Relaxed structures: Cmcm CaSO4(001) on F-43m BAs(110)

3 cells of CaSO4(001) on 4 of BAs(110), with [100] along [1-10]; the film is strained by +3.1% and −2.7% in the plane and −0.2% along its normal. The learned potential PET-MAD placed the film on the substrate, for up to three pairs of terminations. DFT then relaxed up to 6 Å on each side of the interface, with the rest of the substrate held and the rest of the film rigid, and the same atoms of each slab alone.

The interface (56 As, 56 B, 18 Ca, 72 O and 18 S atoms), relaxed in r2SCAN+rVV10:
220
Lattice="-6.7606 0 0 -3.3803 -9.5609 0 0 0 57.6" pbc="T T F"
As -6.764 -8.444 6.835
As -3.384 -8.444 6.835
As -6.764 -3.664 6.835
As -3.384 -3.664 6.835
B -8.454 -7.442 7.362
B -5.073 -7.442 7.362
B -5.073 -2.662 7.362
B -1.693 -2.662 7.362
As -8.451 -5.95 8.677
As -5.071 -5.95 8.677
B -6.762 -4.785 8.661
B -3.381 -4.785 8.661
As -5.071 -1.169 8.677
As -1.69 -1.169 8.677
B -3.381 -0.005 8.661
B -0.001 -0.005 8.661
As -6.758 -8.373 10.363
As -3.378 -8.373 10.363
B -8.448 -7.178 10.38
B -5.068 -7.178 10.38
As -6.758 -3.592 10.363
As -3.378 -3.592 10.363
B -5.068 -2.397 10.38
B -1.688 -2.397 10.38
As -8.451 -5.976 12.055
As -5.07 -5.976 12.055
B -6.761 -4.78 12.055
B -3.38 -4.78 12.055
As -5.07 -1.195 12.055
As -1.69 -1.195 12.055
B -3.38 0 12.055
B 0 0 12.055
As -6.761 -8.366 13.745
As -3.38 -8.366 13.745
B -8.451 -7.171 13.745
B -5.07 -7.171 13.745
As -6.761 -3.585 13.745
As -3.38 -3.585 13.745
B -5.07 -2.39 13.745
B -1.69 -2.39 13.745
As -8.451 -5.976 15.435
As -5.07 -5.976 15.435
B -6.761 -4.78 15.435
B -3.38 -4.78 15.435
As -5.07 -1.195 15.435
As -1.69 -1.195 15.435
B -3.38 0 15.435
B 0 0 15.435
As -6.761 -8.366 17.125
As -3.38 -8.366 17.125
B -8.451 -7.171 17.125
B -5.07 -7.171 17.125
As -6.761 -3.585 17.125
As -3.38 -3.585 17.125
B -5.07 -2.39 17.125
B -1.69 -2.39 17.125
As -8.451 -5.976 18.816
As -5.07 -5.976 18.816
B -6.761 -4.78 18.816
B -3.38 -4.78 18.816
As -5.07 -1.195 18.816
As -1.69 -1.195 18.816
B -3.38 0 18.816
B 0 0 18.816
As -6.761 -8.366 20.506
As -3.38 -8.366 20.506
B -8.451 -7.171 20.506
B -5.07 -7.171 20.506
As -6.761 -3.585 20.506
As -3.38 -3.585 20.506
B -5.07 -2.39 20.506
B -1.69 -2.39 20.506
As -8.451 -5.976 22.196
As -5.07 -5.976 22.196
B -6.761 -4.78 22.196
B -3.38 -4.78 22.196
As -5.07 -1.195 22.196
As -1.69 -1.195 22.196
B -3.38 0 22.196
B 0 0 22.196
As -6.761 -8.366 23.886
As -3.38 -8.366 23.886
B -8.451 -7.171 23.886
B -5.07 -7.171 23.886
As -6.761 -3.585 23.886
As -3.38 -3.585 23.886
B -5.07 -2.39 23.886
B -1.69 -2.39 23.886
As -8.45 -5.981 25.584
As -5.071 -5.981 25.584
B -6.761 -4.789 25.563
B -3.38 -4.791 25.565
As -5.07 -1.2 25.582
As -1.691 -1.2 25.582
B -6.761 -0.009 25.563
B -3.38 -0.01 25.561
As -6.761 -8.354 27.268
As -3.381 -8.342 27.265
B -8.449 -7.176 27.273
B -5.072 -7.176 27.273
As -6.761 -3.556 27.259
As -3.38 -3.57 27.274
B -5.071 -2.392 27.272
B -1.69 -2.392 27.272
B -3.38 -5.082 28.59
B -6.761 -5.043 28.581
B -6.761 -0.285 28.571
B -3.381 -0.292 28.599
As -8.433 -6.067 29.11
As -5.088 -6.067 29.108
As -5.08 -1.29 29.116
As -1.681 -1.289 29.117
O -6.765 -3.963 31.539
O -3.384 -7.125 31.612
O -3.384 -0.69 31.648
O -8.965 -8.959 32.716
O -4.565 -8.959 32.714
S -3.385 -8.052 32.739
O -7.945 -5.762 32.71
O -5.585 -5.762 32.709
S -6.765 -4.854 32.701
O -4.562 -2.57 32.686
O -2.207 -2.57 32.687
Ca -6.765 -1.749 32.731
S -3.384 -1.662 32.742
Ca -6.766 -8.102 32.785
Ca -3.384 -4.944 32.792
O -6.764 -4.001 33.919
O -3.385 -7.231 33.98
O -3.385 -0.882 34.002
O -6.764 -7.773 35.041
O -3.384 -4.581 35.04
O -6.764 -1.401 35.033
O -8.962 -9.195 36.23
O -4.57 -9.197 36.23
S -6.765 -6.89 36.227
Ca -3.385 -6.887 36.239
O -7.949 -6.007 36.23
O -5.582 -6.005 36.23
Ca -6.766 -3.692 36.218
S -3.384 -3.701 36.23
O -4.571 -2.821 36.237
O -2.2 -2.819 36.238
S -6.765 -0.521 36.222
Ca -3.386 -0.506 36.243
O -6.764 -7.785 37.404
O -3.383 -4.598 37.404
O -6.764 -1.411 37.404
O -3.395 -7.232 38.525
O -6.775 -4.045 38.525
O -3.395 -0.858 38.525
O -8.986 -9.002 39.702
O -4.6 -8.994 39.704
Ca -6.793 -8.133 39.704
S -3.408 -8.117 39.704
O -7.98 -5.807 39.704
O -5.606 -5.815 39.702
S -6.788 -4.93 39.704
Ca -3.413 -4.946 39.704
O -4.6 -2.62 39.704
O -2.225 -2.628 39.702
Ca -6.793 -1.758 39.704
S -3.408 -1.743 39.704
O -3.395 -7.232 40.883
O -6.775 -4.045 40.883
O -3.395 -0.858 40.883
O -6.762 -7.785 42.004
O -3.382 -4.598 42.004
O -6.762 -1.411 42.004
O -8.941 -9.207 43.184
O -4.554 -9.205 43.183
S -6.75 -6.899 43.183
Ca -3.367 -6.888 43.183
O -7.935 -6.018 43.183
O -5.56 -6.02 43.184
Ca -6.747 -3.7 43.183
S -3.37 -3.712 43.183
O -4.554 -2.831 43.183
O -2.18 -2.833 43.184
S -6.75 -0.525 43.183
Ca -3.367 -0.513 43.183
O -6.764 -7.785 44.362
O -3.383 -4.598 44.362
O -6.764 -1.411 44.362
O -3.395 -7.232 45.483
O -6.775 -4.045 45.483
O -3.395 -0.858 45.483
O -8.975 -9.012 46.653
O -4.582 -9.008 46.656
Ca -6.778 -8.135 46.666
S -3.397 -8.127 46.659
O -7.962 -5.821 46.656
O -5.595 -5.825 46.653
S -6.777 -4.939 46.659
Ca -3.398 -4.948 46.666
O -4.582 -2.634 46.656
O -2.214 -2.638 46.653
Ca -6.778 -1.761 46.666
S -3.397 -1.752 46.659
O -3.395 -7.247 47.849
O -6.776 -4.06 47.849
O -3.395 -0.873 47.849
O -6.772 -7.782 48.941
O -3.392 -4.595 48.941
O -6.772 -1.408 48.941
Ca -3.391 -6.877 50.106
Ca -6.772 -3.69 50.106
Ca -3.391 -0.503 50.106
O -8.973 -9.246 50.209
O -4.569 -9.246 50.209
S -6.771 -6.968 50.189
O -7.949 -6.059 50.209
O -5.593 -6.059 50.209
S -3.391 -3.781 50.189
O -4.569 -2.872 50.209
O -2.213 -2.872 50.209
S -6.771 -0.594 50.189
O -6.771 -7.898 51.315
O -3.391 -4.711 51.315
O -6.771 -1.524 51.315

The strained slab of Cmcm CaSO4(001) alone (18 Ca, 72 O and 18 S atoms), relaxed in r2SCAN+rVV10:
108
Lattice="-6.7606 0 0 -3.3803 -9.5609 0 0 0 33.6" pbc="T T F"
O -3.39 -7.078 6.929
O -6.77 -3.891 6.929
O -3.39 -0.704 6.929
O -8.973 -8.912 8.044
O -4.569 -8.911 8.043
O -7.949 -5.724 8.044
O -5.592 -5.725 8.044
O -4.569 -2.537 8.044
O -2.211 -2.538 8.043
Ca -6.771 -8.097 8.142
S -3.39 -8.002 8.059
Ca -3.39 -4.909 8.142
S -6.77 -4.815 8.059
Ca -6.771 -1.723 8.142
S -3.39 -1.628 8.059
O -3.39 -7.182 9.303
O -6.77 -3.995 9.303
O -3.39 -0.809 9.303
O -6.77 -7.733 10.397
O -3.389 -4.545 10.397
O -6.769 -1.359 10.397
O -8.967 -9.151 11.586
O -4.575 -9.153 11.587
S -6.771 -6.849 11.584
Ca -3.391 -6.845 11.582
O -7.956 -5.966 11.586
O -5.587 -5.964 11.586
Ca -6.771 -3.658 11.582
S -3.39 -3.662 11.584
O -4.575 -2.779 11.586
O -2.206 -2.776 11.585
S -6.77 -0.475 11.584
Ca -3.391 -0.471 11.582
O -6.769 -7.74 12.761
O -3.389 -4.553 12.761
O -6.769 -1.367 12.761
O -3.4 -7.187 13.882
O -6.78 -4 13.882
O -3.4 -0.813 13.882
O -8.991 -8.957 15.059
O -4.605 -8.949 15.061
Ca -6.798 -8.088 15.061
S -3.413 -8.072 15.061
O -7.986 -5.762 15.061
O -5.611 -5.77 15.059
S -6.794 -4.885 15.061
Ca -3.418 -4.901 15.061
O -4.605 -2.575 15.061
O -2.231 -2.583 15.059
Ca -6.798 -1.714 15.061
S -3.413 -1.698 15.061
O -3.4 -7.187 16.24
O -6.78 -4 16.24
O -3.4 -0.813 16.24
O -6.767 -7.739 17.361
O -3.387 -4.553 17.361
O -6.767 -1.366 17.361
O -8.946 -9.162 18.541
O -4.56 -9.16 18.54
S -6.756 -6.854 18.541
Ca -3.372 -6.843 18.54
O -7.94 -5.973 18.54
O -5.565 -5.975 18.541
Ca -6.753 -3.655 18.54
S -3.376 -3.667 18.541
O -4.56 -2.786 18.54
O -2.185 -2.788 18.541
S -6.756 -0.481 18.541
Ca -3.372 -0.469 18.54
O -6.769 -7.74 19.719
O -3.389 -4.553 19.719
O -6.769 -1.367 19.719
O -3.4 -7.187 20.84
O -6.78 -4 20.84
O -3.4 -0.813 20.84
O -8.98 -8.967 22.01
O -4.587 -8.963 22.013
Ca -6.784 -8.09 22.023
S -3.402 -8.082 22.016
O -7.968 -5.776 22.013
O -5.6 -5.78 22.01
S -6.782 -4.894 22.016
Ca -3.404 -4.903 22.023
O -4.587 -2.589 22.013
O -2.219 -2.593 22.01
Ca -6.784 -1.716 22.023
S -3.402 -1.708 22.016
O -3.401 -7.202 23.206
O -6.781 -4.015 23.206
O -3.401 -0.828 23.206
O -6.777 -7.737 24.298
O -3.397 -4.55 24.298
O -6.777 -1.363 24.298
S -6.777 -6.923 25.546
Ca -3.397 -6.832 25.463
S -3.396 -3.736 25.546
Ca -6.777 -3.645 25.463
S -6.777 -0.549 25.546
Ca -3.397 -0.458 25.463
O -8.979 -9.201 25.566
O -4.574 -9.201 25.566
O -7.954 -6.014 25.566
O -5.598 -6.014 25.566
O -4.574 -2.827 25.566
O -2.218 -2.827 25.566
O -6.777 -7.853 26.672
O -3.396 -4.666 26.672
O -6.777 -1.479 26.672
